Relaxed surfaces of Rb2Ga2Se3 (C2/m)

Miller indices refer to the conventional cell with roughly a = 7.3 Å, b = 12.7 Å, c = 9.7 Å, beta = 104.6°. A slab's termination, or an adsorbate's site, needn't be the most stable one. Unless it was free, the lattice is the bulk crystal's, which may come from another functional.

A (10-1) slab (16 Ga, 16 Rb and 24 Se atoms), relaxed in r2SCAN+rVV10:
56
Lattice="10.4442 0 0 0 12.3949 0 0 0 26.58" pbc="T T F"
Rb 8.71 6.197 8.017
Rb 8.639 1.912 8.338
Rb 8.639 10.483 8.338
Se 0.788 3.916 8.379
Rb 3.312 6.197 8.389
Se 0.788 8.479 8.379
Se 5.833 0 8.503
Se 1.023 0 8.594
Ga 4.493 2.009 8.611
Ga 4.493 10.386 8.611
Se 5.973 3.9 8.708
Se 5.973 8.495 8.708
Ga 2.127 2.141 9.104
Ga 2.127 10.254 9.104
Ga 6.326 4.134 11.171
Ga 6.326 8.261 11.171
Se 7.683 6.197 11.275
Se 2.72 2.22 11.589
Rb 0.073 4.323 11.641
Rb 0.073 8.072 11.641
Se 2.72 10.175 11.589
Rb 0.02 0 11.724
Se 7.86 2.289 11.788
Se 2.93 6.197 11.809
Se 7.86 10.106 11.788
Rb 5.318 0 12.027
Ga 4.164 4.112 12.316
Ga 4.164 8.282 12.316
Ga 7.929 2.085 14.264
Ga 7.929 10.31 14.264
Rb 6.775 6.197 14.553
Se 9.163 0 14.771
Se 4.234 3.909 14.792
Se 4.234 8.486 14.792
Rb 1.577 1.874 14.939
Rb 1.63 6.197 14.856
Rb 1.577 10.521 14.939
Se 9.374 3.977 14.991
Se 9.374 8.417 14.991
Se 4.411 0 15.305
Ga 5.768 2.063 15.409
Ga 5.768 10.332 15.409
Ga 9.966 4.057 17.476
Ga 9.966 8.338 17.476
Se 6.12 2.297 17.872
Se 6.12 10.098 17.872
Ga 7.601 4.188 17.969
Se 0.626 6.197 17.986
Ga 7.601 8.207 17.969
Se 6.26 6.197 18.077
Rb 8.782 0 18.191
Se 0.861 2.282 18.201
Rb 3.454 4.285 18.241
Rb 3.454 8.11 18.241
Se 0.861 10.113 18.201
Rb 3.384 0 18.563

A (110) slab (16 Ga, 16 Rb and 24 Se atoms), relaxed in r2SCAN+rVV10:
56
Lattice="9.5707 0 0 -1.7734 14.2098 0 0 0 28.0224" pbc="T T F"
Se 5.241 5.229 8.084
Rb 3.198 8.564 8.093
Se 4.855 11.541 8.419
Rb 7.487 7.616 8.53
Rb 6.847 14.203 8.572
Se 1.12 2.628 9.732
Se 0.338 9.792 9.681
Rb 7.435 3.526 10.012
Ga 3.519 12.426 10.125
Ga 1.863 4.835 10.237
Ga 4.238 5.416 10.172
Ga 1.12 12.026 10.217
Se 5.806 0.562 10.604
Se 4.851 7.732 10.845
Se 0.046 6.231 10.987
Rb 6.827 10.535 10.954
Se -0.671 13.262 11.245
Ga 0.93 8.477 11.725
Ga 1.866 1.398 11.758
Se 4.97 4.024 12.149
Ga 4.252 1.641 12.206
Ga 3.278 8.817 12.358
Se 3.802 11.226 12.353
Rb 6.948 6.634 13.126
Rb 5.957 13.922 13.175
Se -0.626 9.307 13.441
Se 0.329 2.23 13.514
Rb 2.231 5.095 13.86
Rb 1.133 12.204 14.163
Se 4.808 0.859 14.508
Se 3.99 7.992 14.581
Rb 6.977 3.376 14.847
Rb 5.987 10.664 14.896
Se -0.438 6.072 15.669
Ga 0.086 8.482 15.664
Ga 0.885 1.448 15.816
Se -1.607 13.275 15.873
Ga 3.271 1.691 16.265
Ga 2.434 8.822 16.297
Se 4.035 4.036 16.778
Se 3.318 11.068 17.035
Rb 6.107 6.764 17.069
Se 8.083 9.566 17.177
Se 8.901 2.526 17.418
Ga 2.244 5.273 17.805
Ga 1.5 12.463 17.785
Ga -0.156 4.873 17.898
Ga -0.875 11.883 17.85
Rb 5.5 13.773 18.01
Se 4.018 0.461 18.29
Se 3.026 7.507 18.341
Rb 6.087 3.096 19.451
Rb 5.447 9.683 19.493
Se 8.079 5.758 19.603
Rb 0.165 8.735 19.929
Se 7.694 12.069 19.939

A (021) slab (16 Ga, 16 Rb and 24 Se atoms), relaxed in r2SCAN+rVV10:
56
Lattice="11.2201 0 0 1.5583 14.2579 0 0 0 26.2054" pbc="T T F"
Rb 11.022 0.984 8.179
Rb 6.892 10.303 8.536
Rb 6.083 3.16 8.606
Se 2.911 2.216 8.654
Se 3.693 9.314 8.663
Se 10.171 11.292 9.049
Se 9.444 3.901 9.065
Ga 2.299 4.374 9.539
Ga 3.045 11.414 9.552
Se 4.979 12.856 9.731
Se 4.263 5.692 9.832
Ga 11.256 4.713 10.386
Rb 7.662 6.368 10.428
Ga 12.004 11.802 10.419
Rb 8.332 13.516 10.566
Ga 2.942 0.834 10.73
Ga 3.713 7.972 10.724
Se 10.914 7.025 11.131
Se 11.715 14.173 11.195
Se 4.999 1.69 11.811
Se 5.821 8.76 11.788
Rb 8.309 2.754 12.018
Rb 9.069 9.829 11.954
Ga 0.948 1.014 12.14
Ga 1.699 8.105 12.112
Se 11.568 3.38 12.521
Se 12.275 10.471 12.538
Rb 3.553 4.46 13.14
Rb 4.29 11.492 13.066
Se 6.789 5.481 13.667
Se 7.496 12.572 13.684
Ga 5.337 0.68 14.065
Ga 6.145 7.847 14.093
Rb 10.755 13.198 14.188
Rb 9.995 6.123 14.251
Se 1.287 0.003 14.395
Se 2.023 7.191 14.417
Se 7.349 1.779 15.01
Se 8.15 8.927 15.074
Ga 3.344 0.86 15.475
Ga 4.131 7.98 15.482
Rb 10.732 2.436 15.639
Ga 7.06 4.15 15.787
Rb 11.402 9.583 15.778
Ga 7.808 11.238 15.82
Se 3.581 10.259 16.374
Se 2.865 3.096 16.475
Ga 4.799 4.538 16.653
Ga 5.545 11.577 16.667
Se 9.62 12.051 17.141
Se 8.893 4.66 17.157
Se 4.151 6.638 17.543
Rb 1.761 12.792 17.599
Se 4.933 13.735 17.552
Rb 0.952 5.649 17.67
Rb 6.484 0.71 18.027
